Relaxed surfaces of Ni2TaGa (Fm-3m)

Miller indices refer to the conventional cell with roughly a = 5.9 Å. A slab's termination, or an adsorbate's site, needn't be the most stable one. Unless it was free, the lattice is the bulk crystal's, which may come from another functional.

A (110) slab with H added as an adsorbate (Ga8HNi16Ta8), relaxed in RPBE with the first 16 atoms held:
33
Lattice="4.2618 6.0272 0 -4.2618 6.0272 0 0 0 21.2928" pbc="T T F"
Ga 0 3.014 6.149
Ga 0 9.041 6.149
Ta 0 0 6.174
Ta 0 6.027 6.174
Ni -2.131 4.584 6.337
Ni 2.131 4.584 6.337
Ni -2.131 7.471 6.337
Ni 2.131 7.471 6.337
Ni 0 1.431 8.218
Ni 0 4.596 8.218
Ni 0 7.458 8.218
Ni 0 10.623 8.218
Ta -2.131 3.014 8.326
Ta 2.131 3.014 8.326
Ga -2.131 6.027 8.439
Ga 2.131 6.027 8.439
Ga 0 9.041 10.333
Ga 0 3.013 10.352
Ta 0 6.042 10.467
Ta 0 12.039 10.467
Ni -2.119 4.438 10.589
Ni 2.119 4.438 10.589
Ni -2.143 7.616 10.589
Ni 2.143 7.616 10.589
Ni 0 7.653 12.444
Ni 0 10.429 12.445
Ni 0 1.502 12.471
Ni 0 4.525 12.47
Ta -2.114 3.013 12.632
Ta 2.114 3.013 12.632
Ga -2.131 6.027 12.646
Ga 2.131 6.027 12.646
H 0 3.016 13.48

A (110) slab with H added as an adsorbate (Ga8HNi16Ta8), relaxed in RPBE with the first 16 atoms held:
33
Lattice="4.2618 6.0272 0 -4.2618 6.0272 0 0 0 21.2928" pbc="T T F"
Ga 0 3.014 6.149
Ga 0 9.041 6.149
Ta 0 0 6.174
Ta 0 6.027 6.174
Ni -2.131 4.584 6.337
Ni 2.131 4.584 6.337
Ni -2.131 7.471 6.337
Ni 2.131 7.471 6.337
Ni 0 1.431 8.218
Ni 0 4.596 8.218
Ni 0 7.458 8.218
Ni 0 10.623 8.218
Ta -2.131 3.014 8.326
Ta 2.131 3.014 8.326
Ga -2.131 6.027 8.439
Ga 2.131 6.027 8.439
Ga 0.029 3.014 10.357
Ga -0.029 9.041 10.357
Ta 0 0 10.47
Ni -2.131 4.427 10.536
Ta 0 6.027 10.47
Ni 2.131 7.628 10.536
Ni 2.131 4.487 10.559
Ni -2.131 7.567 10.559
Ni 0.023 1.572 12.43
Ni 0.023 4.455 12.43
Ni -0.023 7.599 12.43
Ni -0.023 10.482 12.43
Ta -2.131 3.014 12.59
Ga -2.131 5.989 12.616
Ga 2.131 6.065 12.616
Ta 2.131 3.014 12.824
H 2.131 3.014 14.618

A (110) slab with O added as an adsorbate (Ga8Ni16OTa8), relaxed in RPBE with the first 16 atoms held:
33
Lattice="4.2618 6.0272 0 -4.2618 6.0272 0 0 0 21.2928" pbc="T T F"
Ga 0 3.014 6.149
Ga 0 9.041 6.149
Ta 0 0 6.174
Ta 0 6.027 6.174
Ni -2.131 4.584 6.337
Ni 2.131 4.584 6.337
Ni -2.131 7.471 6.337
Ni 2.131 7.471 6.337
Ni 0 1.431 8.218
Ni 0 4.596 8.218
Ni 0 7.458 8.218
Ni 0 10.623 8.218
Ta -2.131 3.014 8.326
Ta 2.131 3.014 8.326
Ga -2.131 6.027 8.439
Ga 2.131 6.027 8.439
Ga 0 3.014 10.337
Ta 0 6.119 10.449
Ga 0 9.041 10.37
Ta 0 11.962 10.449
Ni -2.076 4.407 10.618
Ni 2.076 4.407 10.618
Ni -2.186 7.647 10.618
Ni 2.186 7.647 10.618
Ni 0 1.228 12.443
Ni 0 4.798 12.442
Ni 0 7.702 12.488
Ni 0 10.379 12.488
Ga -2.131 6.027 12.639
Ga 2.131 6.027 12.639
Ta -1.918 3.014 12.711
Ta 1.918 3.014 12.711
O 0 3.013 13.6

A (110) slab with O added as an adsorbate (Ga8Ni16OTa8), relaxed in RPBE with the first 16 atoms held:
33
Lattice="4.2618 6.0272 0 -4.2618 6.0272 0 0 0 21.2928" pbc="T T F"
Ga 0 3.014 6.149
Ga 0 9.041 6.149
Ta 0 0 6.174
Ta 0 6.027 6.174
Ni -2.131 4.584 6.337
Ni 2.131 4.584 6.337
Ni -2.131 7.471 6.337
Ni 2.131 7.471 6.337
Ni 0 1.431 8.218
Ni 0 4.596 8.218
Ni 0 7.458 8.218
Ni 0 10.623 8.218
Ta -2.131 3.014 8.326
Ta 2.131 3.014 8.326
Ga -2.131 6.027 8.439
Ga 2.131 6.027 8.439
Ga 0.042 3.015 10.377
Ga -0.042 9.042 10.377
Ta 0 0.001 10.471
Ni -2.131 4.415 10.522
Ni 2.131 4.506 10.52
Ta 0 6.028 10.471
Ni -2.131 7.549 10.52
Ni 2.131 7.641 10.523
Ni 0.002 1.544 12.431
Ni 0.003 4.488 12.432
Ni -0.002 7.571 12.431
Ni -0.003 10.515 12.432
Ta -2.131 3.016 12.586
Ga -2.131 5.994 12.609
Ga 2.131 6.064 12.61
Ta 2.131 3.015 13
O 2.131 3.014 14.747
